Relaxed surfaces of K3NaAg4N4O12F4 (Pm)

Miller indices refer to the conventional cell with roughly a = 5.1 Å, b = 8.3 Å, c = 9.5 Å, beta = 90.5°. A slab's termination, or an adsorbate's site, needn't be the most stable one. Unless it was free, the lattice is the bulk crystal's, which may come from another functional.

A (010) slab (8 Ag, 8 F, 6 K, 8 N, 2 Na and 24 O atoms), relaxed in r2SCAN with the first 25 atoms held:
56
Lattice="5.1023 0 0 -0.0288 9.3786 0 0 0 31.8732" pbc="T T F"
N -0.005 2.477 12.13
O 1.06 3.12 12.125
O 3.988 3.043 12.167
K 2.54 4.764 13.804
F 5.082 5.759 13.804
K -0.022 8.315 13.804
F 2.531 8.89 13.804
O 3.988 3.043 15.441
O 0.037 1.21 15.521
N -0.005 2.477 15.478
O 1.06 3.12 15.483
Ag 2.56 0.851 15.668
Ag 5.082 5.5 16.205
O 2.518 5.851 16.37
N 2.525 7.12 16.405
O 1.441 7.733 16.416
O 3.615 7.723 16.414
K 0.006 0.126 18.017
F 2.569 1.331 18.017
Na 2.671 3.576 18.017
F 4.923 4.059 18.017
N 2.525 7.12 19.628
O 1.441 7.733 19.617
O 3.615 7.723 19.619
O 2.518 5.851 19.663
O 3.444 8.081 7.815
N 2.5 7.318 8.024
O 1.305 7.721 7.955
O 2.705 6.098 8.314
Ag 0.009 5.968 8.62
K 5.083 0.625 9.21
F 4.905 3.931 9.528
F 2.519 1.449 9.721
Na 2.657 3.605 9.936
O 3.628 7.648 11.042
N 2.559 7.021 11.132
O 1.454 7.592 11.088
O 2.591 5.754 11.288
Ag 0.018 5.467 11.449
Ag 2.559 0.718 11.869
O 0.036 1.214 12.076
Ag 5.085 5.415 19.85
Ag 2.563 0.801 20.35
O 0.021 1.138 20.473
N 0.011 2.389 20.703
O 1.096 2.993 20.794
O 4.02 2.97 20.823
F 5.08 5.816 22.081
K 5.071 8.296 22.18
F 2.517 8.758 22.306
K 2.537 5.008 22.436
Ag 2.591 1.417 23.221
O 0.182 1.484 23.495
N 0.007 2.678 23.899
O 3.928 3.094 24.031
O 0.975 3.396 24.155

A (010) slab (8 Ag, 8 F, 6 K, 8 N, 2 Na and 24 O atoms), relaxed in r2SCAN with the first 23 atoms held:
56
Lattice="5.1023 0 0 -0.0288 9.3786 0 0 0 30.8092" pbc="T T F"
O 3.988 3.043 13.629
O 0.037 1.21 13.709
N -0.005 2.477 13.666
O 1.06 3.12 13.672
Ag 2.56 0.851 13.857
Ag 5.082 5.5 14.393
O 2.518 5.851 14.558
N 2.525 7.12 14.593
O 1.441 7.733 14.604
O 3.615 7.723 14.602
K 0.006 0.126 16.205
F 2.569 1.331 16.205
Na 2.671 3.576 16.205
F 4.923 4.059 16.205
N 2.525 7.12 17.816
O 1.441 7.733 17.805
O 3.615 7.723 17.807
O 2.518 5.851 17.851
Ag 5.082 5.5 18.017
Ag 2.56 0.851 18.553
O 0.037 1.21 18.7
N -0.005 2.477 18.743
O 1.06 3.12 18.738
K 0 1.215 7.432
F 2.541 1.462 7.806
F 4.92 3.723 7.967
Na 2.676 3.548 8.408
O 3.658 7.538 9.228
O 1.485 7.63 9.203
N 2.544 6.986 9.259
O 2.489 5.713 9.371
Ag -0.011 5.384 9.597
Ag 2.575 0.629 9.978
O 0.027 1.13 10.163
N 0.024 2.374 10.41
O 1.109 2.983 10.472
O 4.039 2.957 10.569
K -0.013 8.309 11.936
K 2.545 4.774 12.025
F -0.013 5.762 11.976
F 2.541 8.888 11.964
O 3.988 3.042 18.803
F 2.514 8.798 20.349
F 5.084 5.761 20.374
K 5.072 8.345 20.427
K 2.543 4.801 20.486
Ag 2.656 1.048 21.947
O 0.306 1.545 21.877
N 5.092 2.713 22.213
O 3.875 3.021 22.299
O 0.874 3.558 22.467
Ag 0.014 5.794 22.765
O 2.798 6.215 22.918
N 2.52 7.456 22.966
O 1.316 7.8 22.97
O 3.432 8.297 23.008

A (031) slab (16 Ag, 16 F, 12 K, 16 N, 4 Na and 48 O atoms), relaxed in r2SCAN with the first 56 atoms held:
112
Lattice="5.1023 0 0 -0.0865 29.37 0 0 0 25.0325" pbc="T T F"
F 4.923 6.305 10.511
O 1.031 15.117 10.517
F 2.502 21.126 10.47
O 1.47 0.381 10.614
O 3.644 0.371 10.615
Na 2.671 5.842 10.65
O 3.96 15.055 10.579
K -0.051 20.575 10.635
N -0.034 14.503 10.706
N 2.467 29.16 10.779
O 1.441 10.284 10.99
O 3.615 10.275 10.995
Ag 2.531 12.89 10.99
O 0.008 13.276 11.029
O 3.931 24.979 11.025
O 1.002 25.065 11.044
Ag -0.078 27.551 11.052
O 2.461 27.935 11.11
N 2.525 9.699 11.177
N -0.063 24.447 11.223
F 2.569 3.692 11.293
F -0.049 18.126 11.368
K 0.006 2.537 11.639
O 2.518 8.494 11.574
O -0.021 23.245 11.628
K 2.512 17.173 11.654
Ag -0.02 8.205 11.833
Ag 2.502 22.944 11.872
O 1.06 6.132 13.207
F 2.531 12.142 13.16
F 4.865 26.691 13.201
O 3.988 6.071 13.27
K -0.022 11.591 13.325
O 1.412 20.767 13.304
O 3.586 20.756 13.305
Na 2.613 26.228 13.34
N -0.005 5.518 13.396
N 2.496 20.176 13.47
O 1.47 1.299 13.68
O 3.644 1.29 13.685
Ag 2.56 3.905 13.681
O 0.037 4.291 13.719
O 3.96 15.994 13.716
O 1.031 16.08 13.734
Ag -0.049 18.567 13.743
O 2.49 18.951 13.8
N 2.554 0.715 13.867
N -0.034 15.463 13.913
F 2.511 24.077 13.984
F -0.021 9.142 14.059
K 2.54 8.188 14.344
O 0.008 14.261 14.318
K -0.051 22.922 14.33
O 2.461 28.88 14.264
Ag -0.078 28.59 14.524
Ag 2.531 13.959 14.562
O 3.557 9.62 7.707
F 2.55 0.68 7.868
O 1.415 9.28 7.869
F 4.926 14.9 7.937
O 0.909 24.041 7.91
K -0.001 0.255 8.008
N 2.607 8.911 8.044
N -0.057 23.279 8.011
O 3.863 23.699 7.958
O 0.816 5.042 8.243
O 3.371 19.379 8.222
Ag 2.511 21.75 8.205
O 0.13 22.029 8.17
Na 2.651 14.844 8.258
K -0.032 11.974 8.351
O 1.251 18.951 8.429
O 3.797 4.625 8.474
N 2.449 18.597 8.486
N 4.996 4.281 8.552
Ag 0.104 7.506 8.568
O 2.812 7.77 8.572
F 2.5 12.754 8.725
K 2.493 26.199 8.697
Ag 0.016 16.977 8.815
O 2.713 17.394 8.835
F 5.013 27.223 8.805
Ag 2.556 2.629 8.893
O 0.158 3.094 8.961
Na 2.585 17.145 15.559
K 0.002 2.518 15.849
F 2.544 2.972 16.027
F 4.816 17.435 16.089
Ag 2.677 5.14 16.257
Ag 0.046 9.814 16.267
Ag 2.5 24.297 16.292
O 0.943 26.592 16.345
N 2.582 11.376 16.431
O 1.401 11.803 16.435
O 3.55 12.151 16.381
Ag 0.051 19.577 16.356
O 2.774 10.122 16.469
F 2.418 15.232 16.543
O 1.254 21.464 16.494
O 0.111 24.598 16.546
N -0.047 25.854 16.451
O 3.888 26.313 16.464
O 0.304 5.424 16.618
N 0.021 6.652 16.618
O 3.911 7.002 16.554
N 2.473 21.137 16.615
O 3.359 22.014 16.579
F 5.101 0.152 16.667
O 0.917 7.51 16.681
O 2.771 19.924 16.764
K 4.983 14.729 16.985
K 2.488 28.798 16.965

A (021) slab (12 Ag, 12 F, 9 K, 12 N, 3 Na and 36 O atoms), relaxed in r2SCAN with the first 34 atoms held:
84
Lattice="5.1023 0 0 -0.0577 20.5623 0 0 0 27.5385" pbc="T T F"
O 1.06 7.336 11.623
O 3.988 7.283 11.693
O 0.008 15.54 11.661
N -0.005 6.752 11.891
Ag 2.531 15.273 11.942
F -0.021 10.431 12.073
Ag 2.56 5.19 12.384
O 0.037 5.578 12.371
K 2.54 9.523 12.481
O 1.47 2.606 12.724
O 3.644 2.598 12.731
F 4.894 19.162 12.77
N 2.554 2.051 12.986
Na 2.642 18.721 12.968
O 2.547 0.909 13.537
O 1.441 13.302 13.647
O 3.615 13.292 13.649
Ag 0.009 0.656 13.832
N 2.525 12.738 13.888
F 2.54 16.673 13.887
Ag -0.02 11.178 14.369
O 2.518 11.567 14.376
K -0.023 15.573 14.381
F 2.56 4.732 14.633
O 3.988 8.624 14.679
O 1.06 8.712 14.686
K 0.006 4.207 14.869
N -0.005 8.124 14.945
O 0.037 6.985 15.503
O 1.031 19.343 15.465
O 3.96 19.29 15.535
N -0.034 18.759 15.733
Ag 2.56 6.718 15.785
F 0.008 1.876 15.916
O 3.563 15.491 7.83
O 0.45 16.336 7.953
N 4.802 15.352 8.051
O 0.131 14.218 8.371
Ag 2.457 13.55 8.55
K 2.528 17.815 8.711
O 3.387 11.312 8.751
O 1.259 10.961 9.014
F 4.937 6.878 9.087
N 2.446 10.58 9.109
O 3.663 1.48 9.472
Na 2.663 6.878 9.468
O 2.688 9.43 9.59
N 2.722 0.78 9.837
O 1.531 1.187 9.767
K 5.071 4.188 9.868
Ag 0.017 9.044 9.895
F 2.512 4.825 10.099
O 2.875 20.166 10.299
O 4.075 17.195 10.716
F 2.497 13.277 10.839
O 1.132 17.249 10.929
K 5.046 12.698 10.957
Ag 0.176 20.398 11.01
N 0.036 16.675 11.094
O 0.009 17.586 16.212
K 2.576 1.074 16.332
Ag 2.508 17.064 16.273
Na 2.571 10.376 16.528
O 1.368 14.488 16.575
O 3.524 14.763 16.567
F 4.997 10.494 16.701
N 2.519 14.015 16.706
O 2.679 12.804 16.971
F 2.502 8.406 17.487
O 3.571 5.175 17.673
O 1.425 4.821 17.767
N 2.609 4.416 17.867
K 5.055 8.131 18.045
Ag 0.045 12.177 18.046
Ag 0.063 2.872 18.091
O 2.812 3.197 18.161
O 3.983 0.174 18.616
F 2.437 16.716 18.636
Ag 2.757 18.825 18.623
O 0.979 0.735 18.71
N 0.043 20.413 18.741
K 5.035 15.799 18.77
O 0.344 19.211 18.894
F 0.213 13.533 19.563

A (100) slab (12 Ag, 12 F, 9 K, 12 N, 3 Na and 36 O atoms), relaxed in r2SCAN with the first 32 atoms held:
84
Lattice="8.4248 0 0 0 9.3786 0 0 0 30.5079" pbc="T T F"
O 1.603 1.682 12.523
O 6.822 1.682 12.523
O 2.575 6.363 12.882
O 5.849 6.363 12.882
F 0 5.35 13.82
K 4.212 1.095 13.99
F 4.212 3.651 13.984
Ag 1.812 3.91 13.984
Ag 6.613 3.91 13.984
N 2.538 6.933 13.989
N 5.886 6.933 13.989
O 2.496 8.2 14.027
O 5.929 8.2 14.027
K 0 9.285 13.993
O 2.533 6.293 15.056
O 5.892 6.293 15.056
O 1.6 1.681 15.451
O 6.824 1.681 15.451
F 4.212 0.528 16.545
N 1.612 2.298 16.534
N 6.813 2.298 16.534
O 1.647 3.566 16.523
O 6.778 3.566 16.523
K 4.212 4.654 16.542
Ag 2.348 8.567 16.549
Ag 6.077 8.567 16.549
F 0 8.087 16.559
Na 0 5.842 16.669
O 1.603 1.698 17.626
O 6.822 1.698 17.626
O 2.575 6.379 17.985
O 5.849 6.379 17.985
O 2.529 6.429 7.737
O 5.896 6.429 7.737
O 2.459 8.436 8.564
O 5.965 8.436 8.564
N 2.538 7.184 8.708
N 5.887 7.184 8.708
Ag 2.051 4.264 8.929
Ag 6.374 4.264 8.929
K 4.212 1.087 9.021
F 4.212 3.585 9.081
K 0 9.243 9.242
F 0 4.982 9.436
O 2.606 6.716 9.89
O 5.819 6.716 9.89
O 1.657 1.698 10.346
O 6.768 1.698 10.346
N 1.679 2.303 11.441
N 6.746 2.303 11.441
K 4.212 4.814 11.437
Ag 2.396 8.546 11.44
Ag 6.028 8.546 11.44
F 4.212 0.558 11.487
O 1.787 3.558 11.461
O 6.638 3.558 11.461
F 0 8.083 11.547
Na 0 5.798 11.567
F 0 5.331 18.848
K 0 0.077 19.086
F 4.212 3.618 19.079
Ag 1.81 3.858 19.062
Ag 6.615 3.858 19.062
N 2.471 6.948 19.09
N 5.953 6.948 19.09
O 2.393 8.204 19.133
O 6.032 8.204 19.133
K 4.212 1.015 19.156
O 2.433 6.291 20.156
O 5.992 6.291 20.156
O 1.65 1.918 20.574
O 6.774 1.918 20.574
Na 0 5.742 21.014
K 4.212 4.705 21.406
F 0 7.944 21.432
F 4.212 9.239 21.578
N 1.635 2.485 21.715
N 6.79 2.485 21.715
O 1.643 3.751 21.75
O 6.782 3.751 21.75
Ag 2.059 8.828 21.764
Ag 6.366 8.828 21.764
O 1.634 1.814 22.744
O 6.791 1.814 22.744
